Relaxed surfaces of RuIr2Zn9 (P63/mmc)

Miller indices refer to the conventional cell with roughly a = 5.4 Å, c = 13.0 Å. A slab's termination, or an adsorbate's site, needn't be the most stable one. Unless it was free, the lattice is the bulk crystal's, which may come from another functional.

A (0001) slab with C added as an adsorbate (1 C, 4 Ir, 2 Ru and 18 Zn atoms), relaxed in r2SCAN with the first 16 atoms held:
25
Lattice="5.3548 0 0 -2.6774 4.6374 0 0 0 25.4038" pbc="T T F"
Zn 1.32 0.762 5.871
Zn 4.035 0.762 5.871
Zn 2.677 3.113 5.871
Ir 0 3.092 6.192
Ru 2.677 1.546 8.016
Zn 0 1.548 8.228
Zn -1.337 3.863 8.228
Zn 1.337 3.863 8.228
Zn 1.378 0.795 10.328
Zn 3.977 0.795 10.328
Zn 2.677 3.046 10.328
Ir 0 3.092 10.402
Ir 2.677 1.546 12.502
Zn 0 1.591 12.576
Zn -1.3 3.842 12.576
Zn 1.3 3.842 12.576
Zn 1.382 0.798 14.745
Zn 4.032 0.784 14.667
Zn 2.695 3.1 14.667
Ru -0.035 3.071 14.805
Zn 1.388 3.893 16.804
Ir 2.8 1.616 16.921
Zn -0.032 1.601 17.097
Zn -1.307 3.81 17.097
C 1.619 0.935 18.094

A (0001) slab with C added as an adsorbate (1 C, 4 Ir, 2 Ru and 18 Zn atoms), relaxed in r2SCAN with the first 16 atoms held:
25
Lattice="5.3548 0 0 -2.6774 4.6374 0 0 0 25.4038" pbc="T T F"
Zn 1.32 0.762 5.871
Zn 4.035 0.762 5.871
Zn 2.677 3.113 5.871
Ir 0 3.092 6.192
Ru 2.677 1.546 8.016
Zn 0 1.548 8.228
Zn -1.337 3.863 8.228
Zn 1.337 3.863 8.228
Zn 1.378 0.795 10.328
Zn 3.977 0.795 10.328
Zn 2.677 3.046 10.328
Ir 0 3.092 10.402
Ir 2.677 1.546 12.502
Zn 0 1.591 12.576
Zn -1.3 3.842 12.576
Zn 1.3 3.842 12.576
Zn 1.351 0.779 14.706
Zn 4.006 0.779 14.704
Zn 2.678 3.078 14.706
Ru 0 3.091 14.788
Zn 0.001 1.528 16.965
Zn -1.352 3.872 16.966
Zn 1.354 3.873 16.965
Ir 2.678 1.545 17.337
C 2.676 1.547 19.037

A (0001) slab (4 Ir, 2 Ru and 18 Zn atoms), relaxed in r2SCAN with the first 16 atoms held:
24
Lattice="5.3548 0 0 -2.6774 4.6374 0 0 0 25.4038" pbc="T T F"
Zn 1.32 0.762 5.871
Zn 4.035 0.762 5.871
Zn 2.677 3.113 5.871
Ir 0 3.092 6.192
Ru 2.677 1.546 8.016
Zn 0 1.548 8.228
Zn -1.337 3.863 8.228
Zn 1.337 3.863 8.228
Zn 1.378 0.795 10.328
Zn 3.977 0.795 10.328
Zn 2.677 3.046 10.328
Ir 0 3.092 10.402
Ir 2.677 1.546 12.502
Zn 0 1.591 12.576
Zn -1.3 3.842 12.576
Zn 1.3 3.842 12.576
Zn 1.341 0.774 14.677
Zn 4.015 0.774 14.677
Zn 2.678 3.089 14.677
Ru 0.001 3.091 14.889
Ir 2.678 1.545 16.714
Zn 0.001 1.525 17.032
Zn -1.356 3.874 17.033
Zn 1.358 3.874 17.032

A (0001) slab with CH3 added as an adsorbate (1 C, 3 H, 4 Ir, 2 Ru and 18 Zn atoms), relaxed in r2SCAN with the first 16 atoms held:
28
Lattice="5.3548 0 0 -2.6774 4.6374 0 0 0 25.4038" pbc="T T F"
Zn 1.32 0.762 5.871
Zn 4.035 0.762 5.871
Zn 2.677 3.113 5.871
Ir 0 3.092 6.192
Ru 2.677 1.546 8.016
Zn 0 1.548 8.228
Zn -1.337 3.863 8.228
Zn 1.337 3.863 8.228
Zn 1.378 0.795 10.328
Zn 3.977 0.795 10.328
Zn 2.677 3.046 10.328
Ir 0 3.092 10.402
Ir 2.677 1.546 12.502
Zn 0 1.591 12.576
Zn -1.3 3.842 12.576
Zn 1.3 3.842 12.576
Zn 1.35 0.777 14.67
Zn 4.006 0.777 14.67
Zn 2.678 3.077 14.671
Ru 0.001 3.089 14.88
Ir 2.678 1.542 16.848
Zn 0.002 1.511 16.949
Zn -1.365 3.875 16.95
Zn 1.365 3.877 16.95
C 2.679 1.543 19.014
H 2.561 0.535 19.406
H 3.612 1.946 19.405
H 1.864 2.151 19.406

A (0001) slab with CH3 added as an adsorbate (1 C, 3 H, 4 Ir, 2 Ru and 18 Zn atoms), relaxed in r2SCAN with the first 16 atoms held:
28
Lattice="5.3548 0 0 -2.6774 4.6374 0 0 0 25.4038" pbc="T T F"
Zn 1.32 0.762 5.871
Zn 4.035 0.762 5.871
Zn 2.677 3.113 5.871
Ir 0 3.092 6.192
Ru 2.677 1.546 8.016
Zn 0 1.548 8.228
Zn -1.337 3.863 8.228
Zn 1.337 3.863 8.228
Zn 1.378 0.795 10.328
Zn 3.977 0.795 10.328
Zn 2.677 3.046 10.328
Ir 0 3.092 10.402
Ir 2.677 1.546 12.502
Zn 0 1.591 12.576
Zn -1.3 3.842 12.576
Zn 1.3 3.842 12.576
Zn 1.319 0.785 14.695
Zn 4.036 0.786 14.696
Zn 2.678 3.078 14.664
Ru 0.002 3.092 14.863
Ir 2.677 1.53 16.672
Zn -1.37 3.891 16.96
Zn 1.37 3.893 16.959
Zn 0 1.629 17.366
C 0.013 2.189 19.328
H -0.285 3.224 19.507
H 1.012 2.031 19.731
H -0.699 1.532 19.826
